Relaxed structures from a DFT study of P on Si's site at the perfect screw dislocation in SiC (F-43m)

They can include metastable forms and reference structures, such as a clean host or a free molecule. Learned potentials proposed many of the starting structures, and made any amorphous part.

The defect in the dipole's cell (C288PSi287, charge -1), relaxed in r2SCAN:
576
Lattice="16.3671 -15.1168 1.5399 15.8743 15.1168 -1.5401 0 0 12.3218" pbc="T T T"
Si 23.154 7.869 -0.746
C 10.64 7.192 -0.569
C 21.361 7.27 -0.591
Si 10.643 5.307 -0.52
Si 12.424 7.831 -0.465
Si 19.551 10.423 -0.458
C 14.234 4.709 -0.385
C 19.579 4.759 -0.443
Si 16.009 5.357 -0.381
C 16 7.244 -0.412
Si 17.779 7.891 -0.441
C 12.42 9.715 -0.434
C 17.77 9.778 -0.398
Si 14.195 10.364 -0.365
Si 14.262 2.822 -0.276
C 14.174 12.25 -0.252
Si 15.937 12.908 -0.22
C 10.924 -0.392 0.05
Si 31.341 0.305 0.022
P 23.101 0.425 -0.032
C 15.878 14.795 -0.023
Si 4.421 0.367 0.073
C 19.783 -2.798 0.31
Si 10.88 -2.281 0.299
C 4.373 2.248 0.302
Si 27.694 2.784 0.328
Si 21.561 -2.171 0.38
C 25.907 2.12 0.417
C 9.129 -2.99 0.527
Si 6.147 2.867 0.507
Si 9.096 -4.818 0.604
C 6.142 4.754 0.585
C 23.402 -5.344 0.668
Si 24.064 5.345 0.696
C 24.065 7.229 0.74
C 7.285 -5.365 0.843
Si 7.937 5.34 0.816
C 7.943 7.23 0.771
Si 25.19 -4.746 0.911
C 22.262 4.775 0.915
Si 9.737 7.83 0.928
C 25.168 -2.816 0.988
Si 22.239 2.924 1.006
Si 20.462 7.905 0.986
C 20.461 9.795 1.036
Si 5.422 -2.139 1.147
C 8.27 -0.461 1.124
C 9.804 2.146 1.073
C 11.551 4.686 1.064
Si 13.33 5.328 1.13
Si 18.681 5.384 1.106
C 13.322 7.214 1.093
C 18.68 7.269 1.081
Si 15.099 7.862 1.128
Si 11.52 10.344 1.092
C 3.65 -2.802 1.205
Si 26.962 -2.253 1.214
C 20.486 2.254 1.208
Si 11.575 2.797 1.175
C 16.908 4.737 1.168
C 15.091 9.746 1.167
Si 16.865 10.397 1.169
C 15.163 2.194 1.301
Si 16.926 2.851 1.276
C 16.837 12.282 1.285
Si 20.486 0.376 1.449
C 26.854 -0.375 1.465
C 18.764 -0.292 1.525
Si 9.948 0.266 1.463
Si 15.226 0.308 1.508
Si 28.661 0.28 1.55
C 13.475 -0.351 1.556
C 5.317 -0.257 1.581
Si 1.751 0.337 1.554
Si 13.522 -2.236 1.749
C 15.408 -12.923 1.753
Si 17.176 -12.268 1.777
C 17.09 -2.832 1.768
Si 18.853 -2.176 1.785
C 28.601 2.162 1.815
Si 3.474 2.874 1.845
C 17.154 -10.38 1.883
Si 13.577 -9.793 1.921
Si 18.93 -9.735 1.944
Si 15.348 -7.257 1.923
C 15.339 -5.37 1.886
Si 17.114 -4.719 1.884
C 11.758 -2.889 1.855
C 11.792 -10.441 1.986
C 13.568 -7.906 1.958
C 18.927 -7.847 1.97
C 20.708 -5.318 2.017
Si 11.767 -4.772 1.961
Si 8.182 -2.25 2.013
Si 9.985 -7.286 2.124
Si 20.709 -7.209 2.066
C 9.987 -5.408 2.124
Si 22.5 -4.702 2.149
C 22.51 -2.795 2.055
Si 6.997 0.443 2.11
C 7.053 2.308 2.1
Si 24.99 2.808 2.097
C 24.98 4.694 2.165
Si 23.157 7.879 2.334
Si 6.378 -4.697 2.446
C 8.858 4.699 2.429
C 26.107 -5.406 2.467
C 6.386 -2.795 2.542
Si 23.097 0.465 2.544
C 23.176 2.299 2.481
Si 8.86 2.805 2.495
Si 21.36 5.392 2.501
C 10.636 7.209 2.514
C 21.364 7.272 2.491
Si 24.308 -2.26 2.579
C 19.581 4.761 2.639
Si 10.646 5.317 2.561
Si 12.422 7.837 2.616
Si 17.778 7.888 2.639
C 12.413 9.724 2.647
Si 19.549 10.417 2.621
C 27.877 -2.889 2.739
Si 19.587 2.881 2.749
C 14.23 4.704 2.695
Si 16.007 5.354 2.7
C 15.999 7.241 2.668
C 17.769 9.774 2.682
Si 14.19 10.368 2.716
Si 2.728 -2.178 2.81
Si 29.642 -2.237 2.844
C 12.48 2.161 2.779
C 17.828 2.226 2.836
Si 14.254 2.815 2.806
C 14.164 12.255 2.831
Si 15.93 12.91 2.863
C 29.593 -0.351 3.039
C 21.443 -0.256 3.005
Si 12.536 0.279 3.045
Si 17.875 0.341 3.037
C 10.732 -0.376 3.134
C 2.629 -0.294 3.062
C 16.132 -0.321 3.074
Si 26.08 0.27 3.132
Si 31.346 0.306 3.085
Si 4.364 0.358 3.146
C 15.864 14.796 3.063
C 18.075 -12.892 3.295
Si 14.502 -12.3 3.327
C 14.424 -2.865 3.305
Si 16.186 -2.206 3.273
C 14.477 -10.412 3.437
Si 16.255 -9.762 3.432
Si 14.442 -4.75 3.418
C 19.774 -2.8 3.389
Si 10.837 -2.252 3.379
C 24.398 -0.464 3.445
C 4.37 2.25 3.383
Si 27.7 2.799 3.419
C 19.828 -10.358 3.492
C 16.247 -7.874 3.464
Si 12.672 -7.283 3.517
Si 18.026 -7.227 3.494
C 12.669 -5.4 3.487
C 18.019 -5.338 3.451
Si 19.799 -4.694 3.513
Si 21.544 -2.15 3.456
C 25.925 2.146 3.519
Si 10.896 -9.804 3.572
Si 21.608 -9.727 3.631
C 10.89 -7.924 3.62
C 21.608 -7.845 3.639
C 9.048 -2.82 3.603
Si 6.136 2.922 3.598
C 23.406 -5.363 3.75
Si 9.067 -4.743 3.681
C 6.138 4.783 3.673
Si 23.401 -7.248 3.798
Si 24.061 5.343 3.776
C 24.064 7.229 3.817
C 7.281 -5.347 3.924
Si 7.941 5.347 3.899
C 7.943 7.234 3.855
Si 25.218 -4.82 3.989
C 22.266 4.752 4.003
Si 9.736 7.832 4.026
C 25.25 -2.989 4.066
Si 22.261 2.873 4.09
C 11.545 4.677 4.144
Si 20.458 7.904 4.067
C 20.455 9.788 4.117
Si 5.423 -2.16 4.226
C 9.784 2.118 4.176
C 16.907 4.736 4.248
Si 13.327 5.324 4.21
Si 18.679 5.384 4.188
C 13.32 7.212 4.171
C 18.678 7.267 4.162
Si 15.099 7.861 4.208
C 15.092 9.747 4.245
Si 11.518 10.341 4.185
Si 16.867 10.398 4.248
C 3.65 -2.813 4.283
Si 27.002 -2.282 4.296
C 20.492 2.249 4.287
Si 11.565 2.782 4.263
C 15.162 2.194 4.378
Si 16.925 2.85 4.355
C 16.841 12.285 4.363
C 27.042 -0.394 4.548
Si 20.535 0.371 4.523
C 13.473 -0.354 4.604
C 5.258 -0.292 4.638
C 18.782 -0.288 4.604
Si 1.748 0.337 4.646
Si 15.222 0.307 4.57
Si 28.739 0.278 4.633
Si 6.978 0.416 4.625
Si 9.903 0.241 4.721
C 15.409 -12.923 4.83
Si 13.517 -2.239 4.817
Si 17.176 -12.27 4.855
C 11.753 -2.895 4.912
C 17.09 -2.831 4.851
Si 18.854 -2.171 4.865
C 28.618 2.162 4.894
Si 3.472 2.874 4.929
C 17.154 -10.382 4.963
Si 13.579 -9.788 5.004
Si 18.93 -9.737 5.024
C 13.57 -7.902 5.041
C 18.924 -7.851 5.05
Si 15.349 -7.255 5.005
C 15.34 -5.369 4.968
Si 11.765 -4.776 5.029
Si 17.115 -4.718 4.966
C 11.799 -10.431 5.071
Si 20.706 -7.217 5.145
C 20.7 -5.33 5.095
C 22.487 -2.824 5.11
C 24.378 -0.469 5.134
Si 9.984 -7.287 5.187
C 9.984 -5.408 5.174
Si 22.487 -4.713 5.219
C 7.042 2.24 5.158
Si 24.962 2.805 5.18
C 24.971 4.696 5.247
Si 8.175 -2.301 5.27
Si 23.154 7.871 5.415
Si 6.368 -4.71 5.535
Si 24.294 -2.3 5.482
C 8.849 4.692 5.508
C 26.103 -5.404 5.58
C 6.368 -2.823 5.645
C 8.263 -0.47 5.609
C 23.163 2.241 5.591
Si 8.84 2.798 5.574
Si 10.643 5.307 5.642
Si 21.358 5.395 5.572
C 10.64 7.193 5.594
C 21.361 7.272 5.569
C 19.58 4.759 5.718
C 16 7.243 5.749
Si 12.424 7.831 5.697
Si 17.779 7.89 5.72
C 12.419 9.716 5.727
Si 19.552 10.422 5.703
C 27.871 -2.894 5.844
Si 19.588 2.876 5.824
C 14.234 4.708 5.776
Si 16.009 5.357 5.78
C 17.771 9.778 5.763
Si 14.194 10.364 5.796
Si 2.733 -2.173 5.89
Si 29.636 -2.241 5.938
C 12.498 2.165 5.861
C 17.825 2.225 5.914
Si 14.262 2.822 5.885
C 14.173 12.25 5.91
Si 15.936 12.908 5.941
Si 26.022 0.243 6.032
C 2.659 -0.288 6.147
C 21.38 -0.291 6.11
Si 12.62 0.279 6.123
Si 17.868 0.339 6.107
Si 23.098 0.418 6.124
C 15.876 14.794 6.14
C 10.924 -0.392 6.211
C 29.587 -0.355 6.153
C 16.114 -0.32 6.152
Si 31.339 0.305 6.184
Si 4.421 0.367 6.234
C 18.072 -12.892 6.377
Si 14.509 -12.296 6.408
C 14.413 -2.862 6.385
Si 16.178 -2.206 6.352
C 14.482 -10.41 6.518
Si 16.256 -9.761 6.513
C 16.248 -7.875 6.545
C 18.018 -5.342 6.532
Si 14.437 -4.747 6.498
C 19.772 -2.812 6.471
Si 10.88 -2.28 6.46
Si 21.542 -2.16 6.529
C 4.372 2.248 6.463
Si 27.687 2.783 6.488
C 19.828 -10.357 6.574
Si 12.667 -7.279 6.598
Si 18.026 -7.228 6.574
C 12.661 -5.394 6.568
Si 19.796 -4.7 6.593
C 25.904 2.119 6.576
Si 10.888 -9.801 6.653
Si 21.607 -9.72 6.721
C 10.882 -7.912 6.7
C 21.609 -7.838 6.724
C 9.13 -2.99 6.688
Si 6.147 2.867 6.668
C 6.142 4.755 6.746
C 23.4 -5.344 6.83
Si 9.097 -4.817 6.765
Si 23.403 -7.238 6.88
Si 24.063 5.349 6.857
C 7.942 7.231 6.932
C 24.066 7.233 6.902
C 7.286 -5.364 7.004
Si 7.937 5.341 6.977
Si 25.186 -4.741 7.073
C 22.26 4.783 7.08
Si 9.736 7.833 7.089
Si 20.463 7.904 7.148
C 25.162 -2.813 7.151
C 9.804 2.146 7.234
Si 22.252 2.925 7.153
C 11.551 4.686 7.225
C 18.68 7.269 7.242
C 20.462 9.794 7.197
Si 5.422 -2.139 7.309
C 8.271 -0.461 7.285
Si 11.575 2.797 7.336
C 16.908 4.736 7.329
Si 13.33 5.328 7.291
Si 18.682 5.384 7.267
C 13.322 7.214 7.253
Si 15.1 7.861 7.289
C 15.091 9.746 7.327
Si 11.519 10.345 7.253
Si 16.865 10.397 7.329
C 3.65 -2.803 7.366
Si 26.954 -2.252 7.377
C 20.49 2.252 7.366
Si 16.927 2.85 7.436
C 16.837 12.282 7.446
C 15.164 2.194 7.462
C 26.841 -0.375 7.626
Si 9.949 0.267 7.624
Si 20.48 0.362 7.599
C 13.476 -0.351 7.718
C 5.317 -0.257 7.742
C 18.75 -0.294 7.689
Si 1.749 0.337 7.716
Si 15.227 0.308 7.67
Si 28.65 0.28 7.711
C 15.408 -12.923 7.914
Si 17.175 -12.269 7.938
C 17.085 -2.835 7.929
Si 13.522 -2.236 7.91
Si 18.847 -2.178 7.943
C 17.154 -10.381 8.044
C 15.338 -5.371 8.047
Si 17.112 -4.721 8.044
C 11.758 -2.888 8.016
C 28.598 2.162 7.975
Si 3.473 2.874 8.006
C 11.792 -10.44 8.146
Si 13.576 -9.794 8.082
Si 18.93 -9.735 8.105
C 13.567 -7.906 8.119
C 18.926 -7.848 8.131
Si 15.347 -7.258 8.084
Si 11.767 -4.772 8.122
Si 20.709 -7.209 8.226
C 20.706 -5.32 8.177
C 22.503 -2.795 8.213
Si 8.183 -2.25 8.174
Si 9.986 -7.284 8.285
C 9.987 -5.406 8.286
Si 22.496 -4.697 8.308
Si 6.998 0.444 8.271
C 7.053 2.309 8.261
Si 24.981 2.806 8.254
C 24.979 4.695 8.325
Si 23.157 7.878 8.496
C 26.105 -5.401 8.63
Si 6.378 -4.697 8.607
Si 23.11 0.444 8.633
C 23.173 2.305 8.649
C 8.858 4.699 8.589
C 6.386 -2.795 8.704
Si 24.294 -2.244 8.741
Si 8.861 2.805 8.656
Si 10.646 5.317 8.721
Si 21.362 5.389 8.662
C 10.636 7.209 8.674
C 21.365 7.271 8.656
C 19.581 4.761 8.8
C 15.999 7.24 8.829
Si 12.422 7.837 8.776
Si 17.778 7.888 8.8
C 12.413 9.724 8.807
C 17.77 9.774 8.843
Si 19.55 10.417 8.782
C 27.874 -2.888 8.901
C 12.48 2.161 8.94
Si 19.59 2.88 8.901
C 14.23 4.703 8.856
Si 16.007 5.354 8.86
Si 14.191 10.368 8.877
Si 2.728 -2.178 8.971
Si 29.64 -2.238 9.005
C 17.829 2.226 8.997
Si 14.254 2.815 8.966
C 14.165 12.255 8.99
Si 15.931 12.91 9.023
C 29.586 -0.351 9.201
C 2.629 -0.295 9.223
C 16.131 -0.321 9.239
C 21.434 -0.258 9.162
Si 12.537 0.279 9.207
Si 17.875 0.34 9.198
Si 31.342 0.306 9.247
C 15.864 14.796 9.223
C 10.733 -0.376 9.296
Si 26.061 0.268 9.297
Si 4.364 0.358 9.306
Si 16.186 -2.207 9.435
C 18.074 -12.892 9.457
Si 14.5 -12.301 9.488
C 14.424 -2.866 9.467
C 19.77 -2.802 9.548
Si 10.838 -2.252 9.54
C 4.37 2.25 9.544
C 14.476 -10.413 9.598
Si 16.254 -9.762 9.593
C 16.246 -7.875 9.625
C 12.669 -5.4 9.648
C 18.018 -5.339 9.612
Si 14.442 -4.75 9.579
Si 21.536 -2.14 9.603
C 24.371 -0.444 9.642
Si 27.699 2.798 9.578
C 19.828 -10.358 9.653
Si 10.895 -9.805 9.732
Si 12.671 -7.283 9.677
Si 18.025 -7.227 9.654
Si 19.797 -4.694 9.671
C 25.923 2.146 9.679
Si 21.608 -9.727 9.792
C 10.891 -7.925 9.78
C 21.608 -7.844 9.8
Si 9.067 -4.743 9.843
C 9.048 -2.82 9.764
Si 6.136 2.923 9.758
C 6.138 4.784 9.834
C 23.406 -5.359 9.91
Si 24.059 5.338 9.934
Si 23.401 -7.246 9.958
C 7.943 7.234 10.015
C 24.063 7.225 9.979
C 7.281 -5.347 10.086
Si 7.941 5.347 10.059
Si 25.216 -4.813 10.15
C 25.245 -2.976 10.23
Si 22.26 2.858 10.229
C 22.267 4.742 10.173
Si 9.737 7.832 10.186
Si 20.458 7.904 10.228
C 9.784 2.118 10.337
C 11.545 4.676 10.305
Si 18.679 5.384 10.347
C 13.32 7.212 10.332
C 18.677 7.267 10.323
C 20.454 9.788 10.279
Si 11.52 10.34 10.345
C 3.65 -2.813 10.444
Si 5.424 -2.16 10.387
C 20.493 2.252 10.447
Si 11.565 2.782 10.424
C 16.907 4.736 10.409
Si 13.327 5.324 10.37
Si 15.099 7.861 10.368
C 15.092 9.747 10.406
Si 16.867 10.398 10.408
Si 27.001 -2.282 10.458
C 15.163 2.194 10.54
Si 16.925 2.851 10.515
C 16.841 12.285 10.523
C 27.027 -0.394 10.715
Si 15.222 0.307 10.732
Si 20.54 0.378 10.658
C 13.473 -0.354 10.766
C 5.258 -0.292 10.799
C 18.792 -0.287 10.773
Si 1.748 0.337 10.806
Si 28.733 0.276 10.796
Si 6.979 0.416 10.786
Si 9.903 0.241 10.882
C 15.407 -12.924 10.991
Si 17.175 -12.27 11.016
C 17.092 -2.83 11.014
Si 13.517 -2.239 10.979
Si 18.857 -2.17 11.024
C 17.154 -10.382 11.124
C 15.341 -5.369 11.13
Si 17.116 -4.717 11.127
C 11.753 -2.895 11.073
C 28.616 2.162 11.055
Si 3.472 2.874 11.09
C 11.797 -10.432 11.231
Si 13.579 -9.789 11.164
Si 18.93 -9.736 11.185
C 13.57 -7.902 11.202
C 18.925 -7.85 11.211
Si 15.349 -7.255 11.166
Si 11.765 -4.777 11.19
Si 9.983 -7.289 11.347
Si 20.707 -7.215 11.306
C 9.984 -5.409 11.335
C 20.702 -5.327 11.255
C 22.488 -2.819 11.272
C 24.352 -0.446 11.326
C 7.042 2.24 11.319
Si 24.978 2.791 11.331
Si 22.488 -4.713 11.379
Si 8.175 -2.301 11.431
C 24.962 4.681 11.409
C 26.105 -5.403 11.739
Si 6.367 -4.711 11.696
Si 24.291 -2.308 11.651
Si 8.84 2.797 11.734
C 8.849 4.692 11.668
Si 21.357 5.393 11.732
C 6.367 -2.823 11.806
C 8.263 -0.471 11.77
C 23.156 2.186 11.767
C 27.874 -2.895 12.003
C 12.498 2.165 12.021
Si 19.586 2.878 11.982
Si 2.733 -2.172 12.05
Si 29.639 -2.241 12.098
C 17.826 2.226 12.075
Si 26.038 0.253 12.209
C 29.589 -0.355 12.311
C 2.659 -0.288 12.307
C 16.118 -0.319 12.314
C 21.434 -0.261 12.266
Si 12.619 0.279 12.284
Si 17.871 0.341 12.268
C 18.072 -12.892 12.538
C 14.415 -2.861 12.546
Si 16.18 -2.205 12.513
Si 14.509 -12.296 12.569
C 14.481 -10.41 12.679
C 19.828 -10.357 12.735
Si 16.257 -9.76 12.674
C 16.249 -7.873 12.706
Si 18.028 -7.226 12.735
C 12.66 -5.395 12.729
C 18.022 -5.337 12.693
Si 14.437 -4.748 12.659
Si 10.887 -9.807 12.813
Si 12.666 -7.281 12.758
Si 19.802 -4.696 12.754
Si 21.607 -9.72 12.882
C 10.879 -7.917 12.861
C 21.609 -7.837 12.884
Si 23.404 -7.239 13.041
